Relaxed crystal structures

Tl2O (R-3m), relaxed in HSE06+D3:
{"group": "R-3m", "cell": {"a": 3.468, "c": 37.394}, "sites": [["Tl", "6c", 0, 0, 0.1235], ["Tl", "6c", 0, 0, 0.2906], ["O", "6c", 0, 0, 0.4164]]}

PbI2 (R-3m), relaxed in HSE06+D3:
{"group": "R-3m", "cell": {"a": 4.51, "c": 41.289}, "sites": [["I", "6c", 0, 0, 0.1292], ["I", "6c", 0, 0, 0.2949], ["Pb", "6c", 0, 0, 0.4171]]}

Ge2H (R-3m), relaxed in HSE06+D3:
{"group": "R-3m", "cell": {"a": 3.991, "c": 23.444}, "sites": [["Ge", "6c", 0, 0, 0.0517], ["Ge", "6c", 0, 0, 0.2487], ["H", "6c", 0, 0, 0.1832]]}

Si2H (R-3m), relaxed in HSE06+D3:
{"group": "R-3m", "cell": {"a": 3.836, "c": 23.386}, "sites": [["Si", "6c", 0, 0, 0.0499], ["Si", "6c", 0, 0, 0.2515], ["H", "6c", 0, 0, 0.1879]]}

GaSiSe (R-3m), relaxed in HSE06+D3:
{"group": "R-3m", "cell": {"a": 3.772, "c": 32.717}, "sites": [["Si", "6c", 0, 0, 0.3213], ["Ga", "6c", 0, 0, 0.2486], ["Se", "6c", 0, 0, 0.1192]]}

C2H (R-3m), relaxed in HSE06+D3:
{"group": "R-3m", "cell": {"a": 2.505, "c": 19.859}, "sites": [["C", "6c", 0, 0, 0.0389], ["C", "6c", 0, 0, 0.2701], ["H", "6c", 0, 0, 0.2148]]}

AlSiS (R-3m), relaxed in HSE06+D3:
{"group": "R-3m", "cell": {"a": 3.664, "c": 31.967}, "sites": [["Si", "6c", 0, 0, 0.3199], ["Al", "6c", 0, 0, 0.2446], ["S", "6c", 0, 0, 0.1188]]}

GaGeS (R-3m), relaxed in HSE06+D3:
{"group": "R-3m", "cell": {"a": 3.744, "c": 31.957}, "sites": [["Ge", "6c", 0, 0, 0.3189], ["Ga", "6c", 0, 0, 0.2435], ["S", "6c", 0, 0, 0.1199]]}

AlGeSe (P2/m), relaxed in HSE06+D3:
{"group": "P2/m", "cell": {"a": 6.316, "b": 3.821, "c": 11.974, "beta": 99.31}, "sites": [["Ge", "2m", 0.8895, 0, 0.0726], ["Ge", "2n", 0.6541, 0.5, 0.0744], ["Al", "2m", 0.0631, 0, 0.2692], ["Al", "2n", 0.5954, 0.5, 0.2731], ["Se", "2m", 0.7707, 0, 0.3783], ["Se", "2n", 0.2683, 0.5, 0.352]]}
